Relaxed surfaces of SnZr3O8 (P2)

Miller indices refer to the conventional cell with roughly a = 4.9 Å, b = 5.7 Å, c = 5.3 Å, beta = 91.0°. A slab's termination, or an adsorbate's site, needn't be the most stable one. Unless it was free, the lattice is the bulk crystal's, which may come from another functional.

A (10-1) slab (48 O, 6 Sn and 18 Zr atoms), relaxed in r2SCAN:
72
Lattice="7.1453 0 0 0 11.4078 0 0 0 25.8655" pbc="T T F"
O 4.899 5.468 7.334
O 5.612 2.719 7.585
Zr 3.922 7.12 7.651
O 5.829 10.72 7.789
O 5.491 8.031 7.989
Sn 5.548 1.075 8.533
O 3.102 9.083 8.55
O 3.301 3.641 8.926
Zr 5.18 4.229 8.875
O 3.636 0.298 9.157
Zr 5.063 9.578 9.246
O 3.252 6.309 9.293
Zr 1.674 10.414 9.331
O 0.426 0.684 9.359
O 0.498 6.204 9.504
O 0.113 3.492 9.676
Zr 1.748 4.606 9.669
O 0.198 9.212 9.748
O 5.284 2.031 10.429
O 5.177 7.983 10.765
O 5.18 5.151 10.915
Zr 0.053 7.442 10.947
O 5.161 10.739 11.018
Zr 0.199 1.869 11.052
Sn 3.74 0.899 11.165
O 2.25 10.767 11.228
Sn 3.745 6.657 11.254
O 2.228 2.25 11.373
O 2.356 5.088 11.516
O 2.143 7.883 11.458
O 0.125 3.417 12.507
O 0.015 9.08 12.601
O 7.03 0.631 12.666
O 7.088 6.326 12.74
Zr 1.989 9.433 12.823
Zr 5.665 4.631 12.876
Zr 2.149 3.729 13.042
Zr 5.618 10.335 12.989
O 4.195 0.622 13.125
O 4.253 6.335 13.199
O 4.123 3.376 13.265
O 4.013 9.121 13.359
O 1.781 10.792 14.349
O 1.995 2.18 14.408
O 1.91 7.954 14.492
Sn 0.393 0.953 14.612
O 1.887 5.063 14.637
Sn 0.398 6.603 14.7
O 6.123 5.035 14.848
Zr 3.939 7.573 14.813
Zr 4.084 1.738 14.919
O 6.103 10.855 14.95
O 6.106 2.279 15.1
O 5.999 7.735 15.437
O 3.939 3.508 16.118
O 4.025 9.196 16.19
Zr 2.389 10.31 16.196
O 3.639 0.5 16.361
Zr 2.464 4.711 16.534
O 3.712 6.388 16.506
O 0.886 0.605 16.572
Zr 6.221 3.874 16.62
O 0.502 6.002 16.708
O 0.837 9.345 16.939
Zr 6.103 9.933 16.99
O 1.036 3.38 17.315
Sn 5.736 6.779 17.333
O 5.792 2.327 17.877
O 5.454 5.016 18.076
Zr 0.216 1.416 18.214
O 5.672 8.423 18.28
O 6.384 11.172 18.531

A (10-1) slab (80 O, 10 Sn and 30 Zr atoms), relaxed in r2SCAN with the first 44 atoms held:
120
Lattice="7.1453 0 0 0 11.4078 0 0 0 33.1091" pbc="T T F"
O 4.196 0.597 13.089
O 4.196 6.301 13.089
O 4.041 3.44 13.328
O 4.041 9.144 13.328
O 1.929 2.276 14.409
O 1.929 7.98 14.409
O 1.822 5.144 14.574
O 1.822 10.848 14.574
Sn 0.377 1.003 14.744
Zr 3.949 1.757 14.744
Sn 0.377 6.707 14.744
Zr 3.949 7.461 14.744
O 6.077 5.144 14.914
O 6.077 10.848 14.914
O 5.97 2.276 15.078
O 5.97 7.98 15.078
O 3.858 3.44 16.159
O 3.858 9.144 16.159
O 3.703 0.597 16.398
O 3.703 6.301 16.398
Zr 5.83 3.903 16.555
Zr 2.257 4.615 16.555
Zr 5.83 9.607 16.555
Zr 2.257 10.319 16.555
O 0.812 0.597 16.711
O 0.812 6.301 16.711
O 0.656 3.44 16.95
O 0.656 9.144 16.95
O 5.69 2.276 18.031
O 5.69 7.98 18.031
O 5.583 5.144 18.195
O 5.583 10.848 18.195
Sn 4.138 1.003 18.365
Zr 0.565 1.757 18.365
Sn 4.138 6.707 18.365
Zr 0.565 7.461 18.365
O 2.692 5.144 18.536
O 2.692 10.848 18.536
O 2.586 2.276 18.7
O 2.586 7.98 18.7
O 0.474 3.44 19.781
O 0.474 9.144 19.781
O 0.319 0.597 20.02
O 0.319 6.301 20.02
O 4.924 5.473 7.321
O 5.641 2.728 7.593
Zr 3.962 7.133 7.599
O 5.856 10.747 7.768
O 5.531 8.044 7.931
Sn 5.595 1.087 8.549
O 3.156 9.095 8.562
O 3.309 3.649 8.911
Zr 5.185 4.231 8.876
O 3.65 0.332 9.14
O 3.255 6.333 9.235
Zr 5.136 9.574 9.217
O 0.446 0.681 9.394
Zr 1.728 10.409 9.359
O 0.493 6.226 9.502
Zr 1.731 4.616 9.614
O 0.126 3.483 9.691
O 0.224 9.221 9.706
O 5.303 2.053 10.444
O 5.239 7.994 10.753
O 5.144 5.129 10.907
Zr 0.143 7.476 10.969
O 5.21 10.776 10.984
Sn 3.742 0.93 11.125
Zr 0.222 1.849 11.098
Sn 3.741 6.717 11.171
O 2.271 10.812 11.254
O 2.232 2.283 11.388
O 2.315 5.148 11.451
O 2.184 7.98 11.451
O 0.081 3.441 12.511
O 0.097 9.136 12.554
O 7.059 6.337 12.749
O 7.081 0.645 12.753
Zr 5.65 4.686 12.863
Zr 2.046 9.55 12.949
Zr 5.665 10.3 12.921
Zr 2.077 3.87 13.013
Zr 2.438 9.574 20.096
Zr 2.468 3.846 20.16
Zr 5.995 4.596 20.188
Zr 6.01 10.39 20.247
O 4.601 0.633 20.36
O 4.579 6.349 20.356
O 4.417 3.432 20.555
O 4.434 9.145 20.598
O 2.33 2.276 21.658
O 2.282 7.987 21.721
O 2.199 10.852 21.658
Sn 0.773 1.013 21.938
O 2.244 5.108 21.855
Sn 0.773 6.634 21.984
Zr 4.293 7.553 22.011
Zr 4.371 1.772 22.14
O 6.45 5.072 22.125
O 6.516 10.833 22.202
O 6.421 2.29 22.356
O 6.357 7.757 22.665
O 4.291 3.517 23.403
O 4.389 9.187 23.418
Zr 2.784 10.32 23.495
O 4.022 0.522 23.607
Zr 2.786 4.705 23.75
O 4.069 6.385 23.715
O 1.26 0.629 23.874
Zr 6.524 3.87 23.893
O 0.865 6.036 23.97
O 1.206 9.353 24.198
Zr 6.475 9.935 24.234
O 1.359 3.391 24.547
Sn 6.065 6.791 24.56
O 6.129 2.34 25.178
O 5.804 5.043 25.341
Zr 0.553 1.429 25.51
O 6.019 8.432 25.516
O 6.736 11.177 25.789
